Relaxed structures from a DFT study of Sc on Si's site in SiC (P63mc)

They can include metastable forms and reference structures, such as a clean host or a free molecule. Learned potentials proposed many of the starting structures, and made any amorphous part.

A periodic cell (C200ScSi199, net moment 1 μB), relaxed in HSE06:
400
Lattice="15.3638 0 0 -7.6819 13.3055 0 0 0 20.1123" pbc="T T T"
Si 6.145 0.003 0.018
Si -6.146 10.645 0
Si 3.072 10.645 0
Si 6.145 10.646 -0.001
C 3.058 0.006 1.868
C 6.145 0.005 1.947
C 9.233 0.006 1.868
C 12.294 0.002 1.881
C 15.36 0.002 1.881
C -1.537 2.662 1.883
C 1.533 2.664 1.882
C 4.589 2.678 1.859
C 7.701 2.678 1.859
C 10.758 2.664 1.882
C -3.072 5.322 1.883
C -0.001 5.322 1.883
C 3.067 5.327 1.879
C 6.145 5.325 1.883
C 9.223 5.327 1.879
C -4.609 7.981 1.881
C -1.537 7.981 1.883
C 1.535 7.981 1.881
C 4.608 7.984 1.884
C 7.682 7.984 1.884
C -6.146 10.645 1.886
C -3.074 10.631 1.868
C 0.001 10.631 1.868
C 3.072 10.645 1.886
C 6.145 10.645 1.885
Si 6.145 1.835 2.442
Si -0.003 1.774 2.512
Si 3.066 1.773 2.504
Si 9.224 1.773 2.504
Si 12.293 1.774 2.512
Si -1.537 4.435 2.513
Si 1.533 4.437 2.512
Si 4.602 4.449 2.503
Si 7.689 4.449 2.503
Si 10.757 4.437 2.512
Si -3.073 7.096 2.513
Si -0.001 7.096 2.513
Si 3.07 7.099 2.511
Si 6.145 7.101 2.513
Si 9.22 7.099 2.511
Si -4.611 9.751 2.517
Si -1.537 9.756 2.511
Si 1.538 9.751 2.517
Si 4.609 9.759 2.515
Si 7.681 9.759 2.515
Si -6.155 12.42 2.516
Si -3.122 12.391 2.51
Si 0.049 12.391 2.51
Si 3.081 12.42 2.516
Si 6.145 12.42 2.514
C 6.145 2.142 4.293
C -3.253 12.308 4.341
C 0.18 12.308 4.341
C -0.004 1.774 4.405
C 3.07 1.769 4.402
C 9.22 1.769 4.402
C 12.294 1.774 4.405
C -1.537 4.433 4.405
C 1.533 4.433 4.405
C 10.758 4.433 4.405
C 4.594 4.473 4.398
C 7.696 4.473 4.398
C -3.073 7.091 4.406
C 0 7.091 4.406
C 3.075 7.094 4.403
C 6.145 7.102 4.405
C 9.215 7.094 4.403
C -4.628 9.721 4.407
C 1.555 9.721 4.407
C -1.537 9.753 4.403
C 4.612 9.755 4.406
C 7.678 9.755 4.406
C -6.185 12.418 4.407
C 3.112 12.418 4.407
C 6.145 12.417 4.405
Sc 6.145 0.068 4.892
Si 12.306 -0.001 5.031
Si 15.349 -0.001 5.031
Si -1.537 2.662 5.029
Si 1.527 2.66 5.029
Si 10.763 2.66 5.029
Si -3.069 5.321 5.029
Si -0.004 5.321 5.029
Si 3.054 5.336 5.033
Si 6.145 5.336 5.03
Si 9.237 5.336 5.033
Si -1.537 7.981 5.027
Si 1.54 7.97 5.031
Si 4.608 7.985 5.028
Si 7.682 7.985 5.028
Si 10.751 7.97 5.031
Si -3.097 10.619 5.024
Si 0.023 10.619 5.024
Si 3.076 10.64 5.026
Si 6.145 10.644 5.027
Si 9.214 10.64 5.026
Si -4.644 13.282 5.027
Si 1.571 13.282 5.027
Si 4.548 2.718 5.052
Si 7.742 2.718 5.052
C 3.068 -0.001 6.916
C 9.222 -0.001 6.916
C 12.294 0.001 6.917
C 15.36 0.001 6.917
C -1.537 2.661 6.915
C 1.535 2.66 6.915
C 4.604 2.664 6.922
C 7.687 2.664 6.922
C 10.756 2.66 6.915
C -3.072 5.321 6.915
C -0.001 5.321 6.915
C 3.069 5.322 6.917
C 6.145 5.323 6.913
C 9.221 5.322 6.917
C -1.537 7.982 6.914
C 1.536 7.979 6.917
C 4.608 7.982 6.913
C 7.682 7.982 6.913
C 10.754 7.979 6.917
C -3.074 10.641 6.914
C 0.001 10.641 6.914
C 3.073 10.643 6.913
C 6.145 10.644 6.914
C 9.217 10.643 6.913
C 6.145 0.006 7.037
Si 1.535 0.884 7.546
Si 10.756 0.884 7.546
Si 13.827 0.887 7.547
Si -0.002 3.548 7.544
Si 6.145 3.55 7.547
Si 12.292 3.548 7.544
Si -1.537 6.21 7.544
Si 1.533 6.21 7.548
Si 4.607 6.21 7.544
Si 7.683 6.21 7.544
Si 10.758 6.21 7.548
Si -3.073 8.871 7.544
Si -0.001 8.871 7.544
Si 3.071 8.87 7.543
Si 6.145 8.871 7.542
Si 9.219 8.87 7.543
Si -4.607 11.53 7.543
Si 1.534 11.53 7.543
Si 4.609 11.531 7.543
Si 7.682 11.531 7.543
Si 4.612 0.878 7.562
Si 7.679 0.878 7.562
Si 3.065 3.55 7.552
Si 9.225 3.55 7.552
Si -1.537 11.539 7.55
C 1.533 0.887 9.437
C 10.757 0.887 9.437
C 13.827 0.887 9.438
C -0.001 3.548 9.436
C 6.145 3.546 9.437
C 12.291 3.548 9.436
C 3.07 3.55 9.44
C 9.221 3.55 9.44
C -1.537 6.209 9.435
C 1.535 6.209 9.438
C 4.609 6.209 9.435
C 7.682 6.209 9.435
C 10.755 6.209 9.438
C -3.074 8.868 9.437
C 0 8.868 9.437
C 3.072 8.87 9.435
C 6.145 8.87 9.434
C 9.218 8.87 9.435
C -4.609 11.532 9.437
C -1.537 11.518 9.449
C 1.535 11.532 9.437
C 4.609 11.531 9.435
C 7.682 11.531 9.435
C 4.595 0.895 9.455
C 7.695 0.895 9.455
Si 6.145 -0.001 10.048
Si -0.001 -0.001 10.057
Si 3.069 0.001 10.063
Si 9.222 0.001 10.063
Si 12.291 -0.001 10.057
Si -1.537 2.661 10.057
Si 1.534 2.66 10.058
Si 4.605 2.662 10.064
Si 7.685 2.662 10.064
Si 10.756 2.66 10.058
Si -3.072 5.322 10.057
Si -0.001 5.322 10.057
Si 3.071 5.323 10.058
Si 6.145 5.322 10.057
Si 9.219 5.323 10.058
Si -4.609 7.984 10.057
Si -1.537 7.983 10.056
Si 1.536 7.984 10.057
Si 4.609 7.984 10.055
Si 7.682 7.984 10.055
Si -6.145 10.645 10.056
Si -3.072 10.642 10.061
Si -0.001 10.642 10.061
Si 3.071 10.645 10.056
Si 6.145 10.644 10.055
C -0.001 -0.001 11.943
C 3.07 -0.001 11.948
C 6.145 0 11.941
C 9.221 -0.001 11.948
C 12.291 -0.001 11.943
C -1.537 2.661 11.943
C 1.536 2.661 11.944
C 4.609 2.664 11.948
C 7.682 2.664 11.948
C 10.755 2.661 11.944
C -3.073 5.322 11.942
C -0.001 5.322 11.942
C 3.073 5.323 11.944
C 6.145 5.323 11.943
C 9.218 5.323 11.944
C -4.61 7.984 11.943
C -1.537 7.984 11.943
C 1.536 7.984 11.943
C 4.609 7.984 11.942
C 7.681 7.984 11.941
C -6.146 10.644 11.943
C -3.075 10.643 11.947
C 0.002 10.643 11.947
C 3.073 10.644 11.943
C 6.145 10.644 11.942
Si -0.001 1.773 12.57
Si 3.072 1.774 12.572
Si 6.145 1.773 12.571
Si 9.218 1.774 12.572
Si 12.291 1.773 12.57
Si -1.537 4.435 12.57
Si 1.536 4.436 12.57
Si 4.609 4.437 12.573
Si 7.681 4.437 12.573
Si 10.754 4.436 12.57
Si -3.073 7.097 12.57
Si 0 7.097 12.57
Si 3.072 7.097 12.57
Si 6.145 7.097 12.57
Si 9.218 7.097 12.57
Si -4.61 9.758 12.573
Si -1.537 9.758 12.572
Si 1.536 9.758 12.573
Si 4.609 9.758 12.57
Si 7.682 9.758 12.57
Si -6.147 12.418 12.573
Si -3.072 12.419 12.571
Si -0.001 12.419 12.571
Si 3.073 12.418 12.573
Si 6.145 12.418 12.57
C -0.001 1.774 14.462
C 3.072 1.775 14.464
C 6.145 1.774 14.464
C 9.218 1.775 14.464
C 12.291 1.774 14.462
C -1.537 4.436 14.462
C 1.536 4.436 14.462
C 4.609 4.437 14.464
C 7.681 4.437 14.464
C 10.754 4.436 14.462
C -3.073 7.097 14.462
C 0 7.097 14.462
C 3.073 7.098 14.462
C 6.145 7.098 14.462
C 9.218 7.098 14.462
C -4.61 9.758 14.464
C -1.537 9.758 14.464
C 1.536 9.758 14.464
C 4.609 9.758 14.462
C 7.681 9.758 14.462
C -6.146 12.418 14.465
C -3.073 12.419 14.464
C -0.001 12.419 14.464
C 3.073 12.418 14.465
C 6.145 12.418 14.462
Si -0.001 0 15.083
Si 3.073 0 15.083
Si 6.145 0 15.083
Si 9.218 0 15.083
Si 12.291 0 15.083
Si -1.537 2.661 15.082
Si 1.535 2.662 15.081
Si 4.609 2.661 15.083
Si 7.682 2.661 15.083
Si 10.755 2.662 15.081
Si -3.073 5.323 15.082
Si 0 5.323 15.082
Si 3.072 5.324 15.082
Si 6.145 5.324 15.083
Si 9.218 5.324 15.082
Si -4.61 7.984 15.082
Si -1.537 7.984 15.081
Si 1.536 7.984 15.082
Si 4.609 7.984 15.083
Si 7.682 7.984 15.083
Si -6.146 10.645 15.084
Si -3.073 10.645 15.084
Si -0.001 10.645 15.084
Si 3.073 10.645 15.084
Si 6.145 10.645 15.083
C -0.001 0 16.968
C 3.073 0.001 16.971
C 6.145 0.001 16.97
C 9.218 0.001 16.971
C 12.292 0 16.968
C -1.537 2.662 16.968
C 1.534 2.662 16.966
C 4.608 2.662 16.97
C 7.682 2.662 16.97
C 10.756 2.662 16.966
C -3.073 5.323 16.967
C -0.001 5.323 16.967
C 3.072 5.325 16.967
C 6.145 5.325 16.968
C 9.219 5.325 16.967
C -4.61 7.984 16.968
C -1.537 7.983 16.966
C 1.536 7.984 16.968
C 4.609 7.985 16.969
C 7.682 7.985 16.969
C -6.146 10.645 16.969
C -3.072 10.646 16.972
C -0.001 10.646 16.972
C 3.073 10.645 16.969
C 6.145 10.645 16.969
Si 1.534 0.889 17.594
Si 4.61 0.886 17.599
Si 7.68 0.886 17.599
Si 10.756 0.889 17.594
Si 13.827 0.888 17.596
Si -0.001 3.549 17.595
Si 12.292 3.549 17.595
Si 3.069 3.551 17.591
Si 6.145 3.551 17.593
Si 9.221 3.551 17.591
Si -1.537 6.21 17.596
Si 1.535 6.211 17.595
Si 4.608 6.211 17.596
Si 7.682 6.211 17.596
Si 10.756 6.211 17.595
Si -3.073 8.87 17.594
Si -0.001 8.87 17.594
Si 3.072 8.871 17.597
Si 6.145 8.871 17.598
Si 9.218 8.871 17.597
Si -4.611 11.532 17.597
Si -1.537 11.535 17.601
Si 1.537 11.532 17.597
Si 4.609 11.532 17.598
Si 7.681 11.532 17.598
C 1.532 0.89 19.483
C 4.61 0.887 19.495
C 7.68 0.887 19.495
C 10.758 0.89 19.483
C 13.827 0.889 19.487
C -0.002 3.55 19.487
C 12.292 3.55 19.487
C 3.066 3.553 19.48
C 6.145 3.551 19.484
C 9.225 3.553 19.48
C -1.537 6.209 19.487
C 1.534 6.211 19.486
C 4.608 6.211 19.488
C 7.682 6.211 19.488
C 10.756 6.211 19.486
C -3.072 8.868 19.483
C -0.001 8.868 19.483
C 3.072 8.871 19.49
C 6.145 8.871 19.49
C 9.219 8.871 19.49
C -4.61 11.532 19.487
C -1.537 11.537 19.499
C 1.537 11.532 19.487
C 4.609 11.532 19.49
C 7.682 11.532 19.49
Si -0.002 0.002 20.109
Si 3.065 0.002 20.103
Si 9.225 0.002 20.103
Si 12.292 0.002 20.109
Si -1.537 2.662 20.109
Si 1.532 2.663 20.107
Si 4.6 2.668 20.09
Si 7.69 2.668 20.09
Si 10.758 2.663 20.107
Si -3.072 5.323 20.109
Si -0.001 5.323 20.109
Si 3.069 5.326 20.105
Si 6.145 5.325 20.106
Si 9.222 5.326 20.105
Si -4.608 7.984 20.108
Si -1.537 7.983 20.109
Si 1.535 7.984 20.108
Si 4.608 7.985 20.11
Si 7.682 7.985 20.11
Si -3.075 10.639 20.105
Si 0.001 10.639 20.105

A periodic cell (C200ScSi199, charge -1), relaxed in HSE06:
400
Lattice="15.3638 0 0 -7.6819 13.3055 0 0 0 20.1123" pbc="T T T"
Si -0.001 0.002 -0.002
Si 6.145 0 0.028
Si 12.291 0.002 -0.002
Si -1.537 2.662 -0.001
Si -3.073 5.322 -0.001
Si -0.001 5.322 -0.001
Si 3.071 5.322 -0.002
Si 6.145 5.321 0.002
Si 9.22 5.322 -0.002
Si -4.608 7.982 -0.002
Si 1.535 7.982 -0.002
Si 4.608 7.983 0.001
Si 7.682 7.983 0.001
Si -6.145 10.645 0.002
Si 3.071 10.645 0.002
Si 6.145 10.645 0.001
C 3.057 0.007 1.864
C 6.145 0 1.932
C 9.233 0.007 1.864
C 12.294 0.002 1.881
C 15.36 0.002 1.881
C -1.537 2.662 1.883
C 1.533 2.663 1.882
C 4.596 2.672 1.864
C 7.695 2.672 1.864
C 10.757 2.663 1.882
C -3.072 5.322 1.883
C -0.001 5.322 1.883
C 3.069 5.325 1.881
C 6.145 5.322 1.887
C 9.221 5.325 1.881
C -1.537 7.98 1.882
C 1.536 7.98 1.881
C 4.608 7.983 1.886
C 7.682 7.983 1.886
C 10.754 7.98 1.881
C -6.146 10.645 1.887
C -3.076 10.628 1.864
C 0.002 10.628 1.864
C 3.072 10.645 1.887
C 6.145 10.645 1.886
Si -0.001 1.775 2.514
Si 3.073 1.774 2.509
Si 6.145 1.823 2.508
Si 9.217 1.774 2.509
Si 12.291 1.775 2.514
Si -1.537 4.435 2.514
Si 1.535 4.436 2.514
Si 4.604 4.438 2.517
Si 7.687 4.438 2.517
Si 10.755 4.436 2.514
Si -3.073 7.096 2.514
Si -0.001 7.096 2.514
Si 3.071 7.095 2.515
Si 6.145 7.096 2.516
Si 9.22 7.095 2.515
Si -4.609 9.752 2.517
Si -1.537 9.758 2.509
Si 1.536 9.752 2.517
Si 4.608 9.758 2.516
Si 7.682 9.758 2.516
Si -6.151 12.422 2.517
Si -3.116 12.394 2.508
Si 0.042 12.394 2.508
Si 3.078 12.422 2.517
Si 6.145 12.421 2.515
C 6.145 2.01 4.326
C -3.278 12.301 4.326
C 0.204 12.301 4.326
C -0.003 1.777 4.406
C 3.072 1.774 4.401
C 9.218 1.774 4.401
C 12.294 1.777 4.406
C -1.537 4.435 4.406
C 1.532 4.437 4.406
C 10.758 4.437 4.406
C 4.585 4.474 4.408
C 7.706 4.474 4.408
C -3.073 7.093 4.406
C -0.001 7.093 4.406
C 3.073 7.097 4.405
C 6.145 7.101 4.406
C 9.218 7.097 4.405
C -4.631 9.718 4.408
C 1.557 9.718 4.408
C -1.537 9.758 4.401
C 4.613 9.755 4.406
C 7.678 9.755 4.406
C -6.191 12.421 4.408
C 3.118 12.421 4.408
C 6.145 12.419 4.405
Sc 6.145 0 4.944
Si 12.306 0.001 5.029
Si 15.348 0.001 5.029
Si -1.537 2.663 5.027
Si 1.538 2.66 5.025
Si 4.607 2.699 5.017
Si 7.684 2.699 5.017
Si 10.752 2.66 5.025
Si -3.072 5.322 5.027
Si -0.002 5.322 5.027
Si 3.064 5.335 5.029
Si 6.145 5.327 5.024
Si 9.226 5.335 5.029
Si -1.537 7.986 5.025
Si 1.543 7.97 5.029
Si 4.608 7.983 5.026
Si 7.682 7.983 5.026
Si 10.748 7.97 5.029
Si -3.105 10.624 5.016
Si 0.031 10.624 5.016
Si 3.076 10.643 5.024
Si 6.145 10.645 5.026
Si 9.214 10.643 5.024
Si -4.643 13.289 5.016
Si 1.57 13.289 5.016
C 3.069 0.001 6.914
C 9.221 0.001 6.914
C 12.294 0.003 6.917
C 15.36 0.003 6.917
C -1.537 2.662 6.915
C 1.536 2.662 6.914
C 4.607 2.664 6.914
C 7.683 2.664 6.914
C 10.755 2.662 6.914
C -3.073 5.322 6.915
C -0.001 5.322 6.915
C 3.069 5.325 6.917
C 6.145 5.323 6.914
C 9.222 5.324 6.917
C -1.537 7.983 6.914
C 1.536 7.979 6.917
C 4.608 7.983 6.914
C 7.682 7.983 6.914
C 10.754 7.979 6.917
C -6.146 10.644 6.914
C -3.074 10.642 6.914
C 0.001 10.642 6.914
C 3.073 10.645 6.914
C 6.145 10.645 6.914
C 6.145 0 7.086
Si 1.538 0.886 7.541
Si 10.752 0.886 7.541
Si 13.827 0.888 7.546
Si 0 3.548 7.541
Si 3.075 3.548 7.541
Si 6.145 3.544 7.54
Si 9.215 3.548 7.541
Si 12.29 3.548 7.541
Si -1.537 6.211 7.541
Si 1.535 6.209 7.546
Si 4.608 6.208 7.54
Si 7.682 6.208 7.54
Si 10.755 6.209 7.546
Si -3.074 8.873 7.541
Si 0 8.873 7.541
Si 3.071 8.871 7.54
Si 6.145 8.871 7.54
Si 9.219 8.871 7.541
Si -4.606 11.534 7.54
Si 1.532 11.534 7.54
Si 4.608 11.533 7.541
Si 7.682 11.533 7.541
Si 4.613 0.885 7.563
Si 7.677 0.885 7.563
Si -1.537 11.537 7.563
C 1.533 0.888 9.437
C 10.758 0.888 9.437
C 13.827 0.888 9.438
C -0.001 3.549 9.435
C 6.145 3.547 9.438
C 12.291 3.549 9.435
C 3.07 3.551 9.437
C 9.22 3.551 9.437
C -1.537 6.209 9.435
C 1.535 6.209 9.438
C 4.609 6.21 9.435
C 7.681 6.209 9.435
C 10.755 6.209 9.438
C -3.074 8.868 9.437
C 0.001 8.868 9.437
C 3.072 8.871 9.435
C 6.145 8.871 9.434
C 9.218 8.871 9.435
C -4.608 11.533 9.438
C 1.535 11.533 9.438
C 4.609 11.532 9.435
C 7.682 11.532 9.435
C 4.591 0.898 9.46
C 7.699 0.897 9.46
C -1.537 11.511 9.46
Si 6.145 0 10.042
Si -0.001 0.001 10.055
Si 3.069 0.002 10.063
Si 9.221 0.002 10.063
Si 12.291 0.001 10.055
Si -1.537 2.662 10.055
Si 1.536 2.661 10.055
Si 4.605 2.663 10.063
Si 7.685 2.663 10.063
Si 10.754 2.661 10.055
Si -3.073 5.322 10.055
Si -0.001 5.322 10.055
Si 3.072 5.322 10.055
Si 6.145 5.32 10.054
Si 9.218 5.322 10.055
Si -4.609 7.983 10.055
Si -1.537 7.984 10.055
Si 1.536 7.983 10.055
Si 4.609 7.984 10.054
Si 7.682 7.984 10.054
Si -6.144 10.646 10.054
Si -3.073 10.641 10.063
Si 0 10.641 10.063
Si 3.07 10.646 10.054
Si 6.145 10.645 10.054
C -0.001 0 11.943
C 6.145 0 11.941
C 12.291 0 11.943
C -1.537 2.662 11.942
C 1.536 2.661 11.943
C 4.609 2.665 11.95
C 7.682 2.665 11.95
C 10.754 2.661 11.943
C -3.073 5.322 11.942
C -0.001 5.322 11.942
C 3.073 5.323 11.943
C 6.145 5.324 11.943
C 9.217 5.323 11.943
C -4.61 7.984 11.943
C -1.537 7.984 11.943
C 1.537 7.984 11.943
C 4.609 7.984 11.942
C 7.681 7.984 11.942
C -6.147 10.644 11.943
C -3.076 10.643 11.95
C 0.003 10.643 11.95
C 3.073 10.644 11.943
C 6.145 10.644 11.942
C -4.613 13.304 11.95
C 1.539 13.304 11.95
Si 0 1.774 12.569
Si 3.073 1.774 12.572
Si 6.145 1.773 12.571
Si 9.217 1.774 12.572
Si 12.291 1.774 12.569
Si -1.537 4.435 12.57
Si 1.536 4.436 12.569
Si 4.609 4.437 12.573
Si 7.681 4.437 12.573
Si 10.754 4.436 12.569
Si -3.074 7.097 12.569
Si 0 7.097 12.569
Si 3.073 7.097 12.57
Si 6.145 7.097 12.57
Si 9.218 7.097 12.57
Si -4.611 9.758 12.573
Si -1.537 9.758 12.572
Si 1.537 9.758 12.573
Si 4.609 9.758 12.57
Si 7.681 9.758 12.57
Si -6.147 12.418 12.573
Si -3.072 12.419 12.571
Si -0.001 12.419 12.571
Si 3.073 12.418 12.573
Si 6.145 12.418 12.57
C -0.001 1.774 14.461
C 3.072 1.775 14.464
C 6.145 1.774 14.464
C 9.218 1.775 14.464
C 12.291 1.774 14.461
C -1.537 4.435 14.462
C 1.536 4.436 14.461
C 4.609 4.437 14.465
C 7.681 4.437 14.465
C 10.754 4.436 14.461
C -3.074 7.097 14.461
C 0 7.097 14.461
C 3.073 7.097 14.462
C 6.145 7.097 14.462
C 9.217 7.097 14.462
C -4.611 9.757 14.465
C -1.537 9.757 14.464
C 1.537 9.757 14.465
C 4.609 9.757 14.462
C 7.681 9.757 14.462
C -6.147 12.418 14.465
C -3.073 12.419 14.464
C -0.001 12.419 14.464
C 3.073 12.418 14.465
C 6.145 12.418 14.462
Si -0.001 0 15.083
Si 3.073 0 15.084
Si 6.145 0 15.085
Si 9.217 0 15.084
Si 12.291 0 15.083
Si -1.537 2.661 15.082
Si 1.536 2.662 15.082
Si 4.609 2.661 15.084
Si 7.681 2.661 15.084
Si 10.755 2.662 15.082
Si -3.073 5.323 15.082
Si 0 5.323 15.082
Si 3.073 5.323 15.083
Si 6.145 5.324 15.085
Si 9.218 5.323 15.083
Si -4.61 7.983 15.083
Si -1.537 7.983 15.082
Si 1.537 7.983 15.083
Si 4.609 7.984 15.084
Si 7.681 7.984 15.084
Si -6.147 10.644 15.085
Si -3.073 10.645 15.084
Si -0.001 10.645 15.084
Si 3.073 10.644 15.085
Si 6.145 10.644 15.084
C -0.001 0 16.968
C 3.073 0.001 16.97
C 6.145 0 16.969
C 9.218 0.001 16.97
C 12.292 0 16.968
C -1.537 2.662 16.967
C 1.535 2.662 16.965
C 4.608 2.661 16.97
C 7.682 2.661 16.97
C 10.756 2.662 16.965
C -3.073 5.322 16.967
C -0.001 5.322 16.967
C 3.072 5.324 16.968
C 6.145 5.324 16.969
C 9.218 5.324 16.968
C -4.61 7.983 16.967
C -1.537 7.982 16.965
C 1.537 7.983 16.968
C 4.609 7.984 16.97
C 7.681 7.984 16.97
C -6.147 10.644 16.969
C -3.073 10.645 16.97
C -0.001 10.645 16.97
C 3.073 10.644 16.969
C 6.145 10.645 16.97
Si 1.534 0.889 17.595
Si 4.611 0.886 17.602
Si 7.679 0.886 17.603
Si 10.756 0.889 17.595
Si 13.827 0.888 17.597
Si -0.001 3.549 17.597
Si 3.071 3.549 17.595
Si 6.145 3.549 17.598
Si 9.22 3.549 17.595
Si 12.291 3.549 17.597
Si -1.537 6.209 17.597
Si 1.536 6.209 17.597
Si 4.609 6.209 17.599
Si 7.682 6.209 17.599
Si 10.755 6.209 17.597
Si -3.073 8.869 17.595
Si -0.001 8.869 17.595
Si 3.072 8.871 17.599
Si 6.145 8.871 17.6
Si 9.218 8.871 17.599
Si -4.61 11.531 17.598
Si -1.537 11.534 17.602
Si 1.537 11.531 17.598
Si 4.609 11.532 17.599
Si 7.682 11.532 17.599
C 1.532 0.89 19.482
C 4.611 0.886 19.494
C 7.68 0.886 19.494
C 10.759 0.89 19.482
C 13.827 0.888 19.487
C -0.002 3.549 19.487
C 6.145 3.55 19.486
C 12.292 3.549 19.487
C 3.068 3.551 19.482
C 9.222 3.551 19.482
C -1.537 6.208 19.487
C 1.535 6.209 19.487
C 4.609 6.209 19.49
C 7.682 6.209 19.49
C 10.755 6.209 19.487
C -3.073 8.866 19.482
C -0.001 8.866 19.482
C 3.072 8.87 19.49
C 6.145 8.871 19.491
C 9.218 8.87 19.49
C -4.611 11.531 19.486
C -1.537 11.534 19.494
C 1.537 11.531 19.486
C 4.609 11.532 19.49
C 7.681 11.532 19.49
Si 3.067 0.003 20.105
Si 9.224 0.003 20.105
Si 1.534 2.662 20.11
Si 4.603 2.665 20.105
Si 7.687 2.665 20.105
Si 10.756 2.662 20.11
Si -1.537 7.982 20.11
Si -3.073 10.638 20.105
Si 0 10.638 20.105
